Relaxed structures: Fm-3m TaN(100) on Cmcm FeAl6(111)

10 cells of TaN(100) on 2 of FeAl6(111), with [021] along [1-10]; the film is strained by +3.9% and −3.3% in the plane and +0.2% along its normal. The learned potential PET-MAD placed the film on the substrate, for up to three pairs of terminations. DFT then relaxed up to 6 Å on each side of the interface, with the rest of the substrate held and the rest of the film rigid, and the same atoms of each slab alone.

The interface (72 Al, 12 Fe, 60 N and 60 Ta atoms), relaxed in r2SCAN+rVV10:
204
Lattice="9.7531 0 0 0.6899 9.9193 0 0 0 38.4" pbc="T T F"
Al 1.333 6.612 6.839
Al 6.21 6.612 6.839
Al 4.812 9.162 6.839
Al 9.689 9.162 6.839
Al 4.716 2.34 7.036
Al 9.593 2.34 7.036
Al 2.386 3.994 7.119
Al 7.263 3.994 7.119
Al 2.27 1.241 7.189
Al 7.147 1.241 7.189
Fe 2.303 8.796 7.455
Fe 7.18 8.796 7.455
Al 3.679 6.941 7.954
Al 8.556 6.941 7.954
Al 4.841 4.702 8.244
Al 9.717 4.702 8.244
Al 0.548 0.469 9.016
Al 5.424 0.469 9.016
Fe 1.191 2.861 9.113
Fe 6.068 2.861 9.113
Al 3.642 9.232 9.307
Al 8.519 9.232 9.307
Al 1.275 7.646 9.411
Al 6.152 7.646 9.411
Al 3.6 2.459 9.621
Al 8.477 2.459 9.621
Al 2.405 5.072 9.606
Al 7.281 5.072 9.606
Al 4.05 6.861 10.929
Al 8.926 6.861 10.929
Al 0.371 4.29 11.001
Al 5.247 4.29 11.001
Al 1.618 1.732 11.287
Al 6.495 1.732 11.287
Al 4.105 0.157 11.379
Al 8.982 0.157 11.379
Fe 1.548 6.49 11.572
Fe 6.425 6.49 11.572
Al 2.364 8.899 11.697
Al 7.24 8.899 11.697
Al 2.856 4.615 12.236
Al 7.733 4.615 12.236
Al 4.09 2.433 12.648
Al 8.966 2.433 12.648
Al 5.317 8.041 13.24
Fe 5.38 0.542 13.342
Al 10.218 8.076 13.289
Fe 0.527 0.562 13.369
Al 2.899 6.878 13.519
Al 0.472 5.31 13.569
Al 5.352 5.271 13.561
Al 7.796 6.895 13.558
Al 7.769 0.208 13.943
Al 1.694 2.749 13.871
Al 6.569 2.72 13.861
Al 2.891 0.138 13.96
Al 8.201 4.509 15.208
Al 4.515 1.946 15.284
Al 9.393 1.963 15.274
Al 3.344 4.567 15.255
Al 6.398 9.278 15.496
Fe 5.737 4.106 15.69
Fe 0.823 4.186 15.724
Al 3.962 7.779 15.668
Al 8.927 8.089 15.68
Al 1.546 9.46 15.706
Al 6.401 6.517 15.827
Al 1.506 6.64 15.806
Al 7.019 2.046 16.478
Al 2.074 2.341 16.584
Al 3.361 0.146 17.056
Al 4.655 5.643 17.562
Al 9.577 5.769 17.553
Fe 5.267 8.032 17.614
Al 9.413 3.091 17.712
Al 7.013 4.435 17.724
Al 2.199 4.661 17.684
Fe 0.572 8.213 17.682
Al 4.663 2.902 17.776
Al 7.7 7.562 17.884
Al 5.72 0.217 18.004
Al 2.858 7.805 18.206
Al 1.149 0.645 18.346
Al 8.3 0.215 18.39
Ta 3.553 0.121 19.87
Ta 2.649 3.054 19.915
Ta 8.526 4.948 19.974
Ta 1.72 5.917 20.021
Ta 4.771 6.954 19.985
Ta 5.556 4.086 20.092
Ta 0.907 8.73 20.163
Ta 9.37 2.042 20.259
N 1.644 1.094 20.408
Ta 6.453 1.231 20.359
N 2.913 7.972 20.433
N 4.448 2.067 20.534
N 7.469 3.101 20.542
N 0.729 4.016 20.545
N 3.61 4.963 20.543
N 6.621 5.943 20.537
Ta 7.628 7.814 20.533
N 8.912 9.887 20.524
N 9.616 6.86 20.565
N 5.823 8.851 20.591
N 3.403 0.11 22.526
N 6.253 0.903 22.525
N 9.443 2.162 22.513
N 2.513 2.927 22.529
N 5.613 4.081 22.526
N 8.515 4.907 22.522
N 1.852 6.086 22.51
N 4.726 6.863 22.525
N 0.99 8.874 22.502
Ta 1.438 0.92 22.589
Ta 6.736 6.104 22.643
Ta 2.986 8.081 22.643
N 7.897 8.148 22.627
Ta 8.309 0.206 22.652
Ta 4.483 2.138 22.667
Ta 7.405 2.907 22.651
Ta 0.765 4.127 22.676
Ta 3.613 4.874 22.669
Ta 9.61 6.836 22.682
Ta 5.821 8.807 22.686
N 1.629 1.296 24.717
N 2.75 7.681 24.734
N 8.758 9.676 24.742
Ta 3.957 9.788 24.749
Ta 6.419 1.184 24.76
N 4.29 1.738 24.761
Ta 9.275 1.87 24.752
Ta 2.64 3.162 24.779
N 7.614 3.287 24.759
N 0.532 3.721 24.761
Ta 5.49 3.836 24.77
Ta 8.639 5.147 24.788
N 3.841 5.265 24.765
N 6.514 5.695 24.751
Ta 1.732 5.824 24.767
Ta 4.864 7.118 24.791
N 9.84 7.262 24.779
Ta 7.715 7.822 24.752
Ta 1.122 9.121 24.755
N 6.075 9.264 24.78
Ta 1.437 0.986 26.846
Ta 4.432 1.978 26.846
Ta 7.427 2.97 26.846
Ta 0.669 3.962 26.846
Ta 3.664 4.954 26.846
Ta 6.659 5.946 26.846
Ta 9.654 6.938 26.846
Ta 2.896 7.93 26.846
Ta 5.891 8.922 26.846
Ta 8.885 9.914 26.846
N 6.303 0.965 27.017
N 9.297 1.957 27.017
N 2.539 2.948 27.017
N 5.534 3.94 27.017
N 8.529 4.932 27.017
N 1.771 5.924 27.017
N 4.766 6.916 27.017
N 7.761 7.908 27.017
N 1.003 8.9 27.017
N 3.998 9.892 27.017
N 8.284 0.118 29.04
N 1.526 1.11 29.04
N 4.521 2.102 29.04
N 7.516 3.094 29.04
N 0.758 4.086 29.04
N 3.753 5.078 29.04
N 6.748 6.07 29.04
N 9.743 7.061 29.04
N 2.984 8.053 29.04
N 5.979 9.045 29.04
Ta 3.403 0.115 29.274
Ta 6.398 1.107 29.274
Ta 9.393 2.099 29.274
Ta 2.635 3.091 29.274
Ta 5.63 4.083 29.274
Ta 8.625 5.075 29.274
Ta 1.866 6.067 29.274
Ta 4.861 7.059 29.274
Ta 7.856 8.05 29.274
Ta 1.098 9.043 29.274
Ta 1.4 0.952 31.194
Ta 4.395 1.944 31.194
Ta 7.39 2.936 31.194
Ta 0.632 3.928 31.194
Ta 3.627 4.92 31.194
Ta 6.622 5.912 31.194
Ta 9.617 6.904 31.194
Ta 2.858 7.896 31.194
Ta 5.853 8.888 31.194
Ta 8.848 9.88 31.194
N 6.282 0.959 31.549
N 9.277 1.951 31.549
N 2.519 2.943 31.549
N 5.514 3.934 31.549
N 8.509 4.926 31.549
N 1.751 5.918 31.549
N 4.746 6.91 31.549
N 7.741 7.902 31.549
N 0.983 8.894 31.549
N 3.977 9.886 31.549

The strained slab of Fm-3m TaN(100) alone (60 N and 60 Ta atoms), relaxed in r2SCAN+rVV10:
120
Lattice="9.7531 0 0 0.6899 9.9193 0 0 0 25.6" pbc="T T F"
N 1.546 0.966 6.997
N 9.845 6.998 6.999
N 6.077 8.991 6.953
N 8.351 0.06 7.056
N 4.563 2.024 7.127
N 7.529 2.963 7.092
N 0.829 4.004 7.141
N 6.844 6.023 7.117
N 3.083 7.969 7.07
N 3.757 4.873 7.179
Ta 3.476 0.036 7.44
Ta 6.4 0.969 7.427
Ta 9.416 2.017 7.446
Ta 2.604 2.844 7.431
Ta 2.006 6.057 7.449
Ta 7.994 8.045 7.43
Ta 1.189 8.992 7.419
Ta 5.736 4.066 7.457
Ta 8.758 5.084 7.458
Ta 5.045 7.14 7.454
Ta 1.551 0.996 9.373
Ta 4.441 1.751 9.389
Ta 7.54 2.955 9.378
Ta 0.661 3.717 9.39
Ta 3.8 4.962 9.393
Ta 6.647 5.712 9.375
Ta 9.767 6.883 9.351
Ta 2.906 7.706 9.36
Ta 6.003 8.902 9.368
Ta 8.903 9.702 9.354
N 2.682 2.97 9.548
N 1.12 8.88 9.537
N 6.43 0.957 9.552
N 9.304 1.754 9.571
N 5.547 3.733 9.57
N 8.63 4.9 9.579
N 1.799 5.72 9.565
N 4.888 6.917 9.573
N 7.794 7.731 9.564
N 4.003 9.71 9.57
N 1.554 0.968 11.574
N 4.535 1.901 11.591
N 7.547 2.954 11.588
N 0.772 3.883 11.59
N 3.791 4.931 11.6
N 6.759 5.867 11.589
N 9.785 6.911 11.568
N 2.99 7.853 11.582
N 6.017 8.895 11.57
N 8.982 9.834 11.575
Ta 6.453 0.986 11.827
Ta 9.395 1.907 11.816
Ta 2.691 2.965 11.826
Ta 5.642 3.895 11.828
Ta 8.688 4.963 11.83
Ta 1.89 5.877 11.827
Ta 4.921 6.948 11.829
Ta 7.885 7.862 11.821
Ta 1.153 8.927 11.824
Ta 4.102 9.841 11.81
Ta 1.308 0.61 13.807
Ta 4.303 1.602 13.807
Ta 7.298 2.594 13.807
Ta 0.539 3.586 13.807
Ta 3.534 4.577 13.807
Ta 6.529 5.569 13.807
Ta 9.524 6.561 13.807
Ta 2.766 7.553 13.807
Ta 5.761 8.545 13.807
Ta 8.756 9.537 13.807
N 6.173 0.588 13.978
N 9.168 1.58 13.978
N 2.41 2.572 13.978
N 5.405 3.564 13.978
N 8.399 4.556 13.978
N 1.641 5.548 13.978
N 4.636 6.54 13.978
N 7.631 7.532 13.978
N 0.873 8.524 13.978
N 3.868 9.515 13.978
N 1.397 0.733 16
N 4.391 1.725 16
N 7.386 2.717 16
N 0.628 3.709 16
N 3.623 4.701 16
N 6.618 5.693 16
N 9.613 6.685 16
N 2.855 7.677 16
N 5.85 8.669 16
N 8.845 9.661 16
Ta 6.268 0.731 16.235
Ta 9.263 1.722 16.235
Ta 2.505 2.714 16.235
Ta 5.5 3.706 16.235
Ta 8.495 4.698 16.235
Ta 1.737 5.69 16.235
Ta 4.732 6.682 16.235
Ta 7.726 7.674 16.235
Ta 0.968 8.666 16.235
Ta 3.963 9.658 16.235
Ta 1.27 0.576 18.154
Ta 4.265 1.568 18.154
Ta 7.26 2.56 18.154
Ta 0.502 3.552 18.154
Ta 3.497 4.544 18.154
Ta 6.492 5.536 18.154
Ta 9.487 6.528 18.154
Ta 2.729 7.519 18.154
Ta 5.724 8.511 18.154
Ta 8.719 9.503 18.154
N 6.153 0.582 18.509
N 9.148 1.574 18.509
N 2.389 2.566 18.509
N 5.384 3.558 18.509
N 8.379 4.55 18.509
N 1.621 5.542 18.509
N 4.616 6.534 18.509
N 7.611 7.526 18.509
N 0.853 8.518 18.509
N 3.848 9.51 18.509
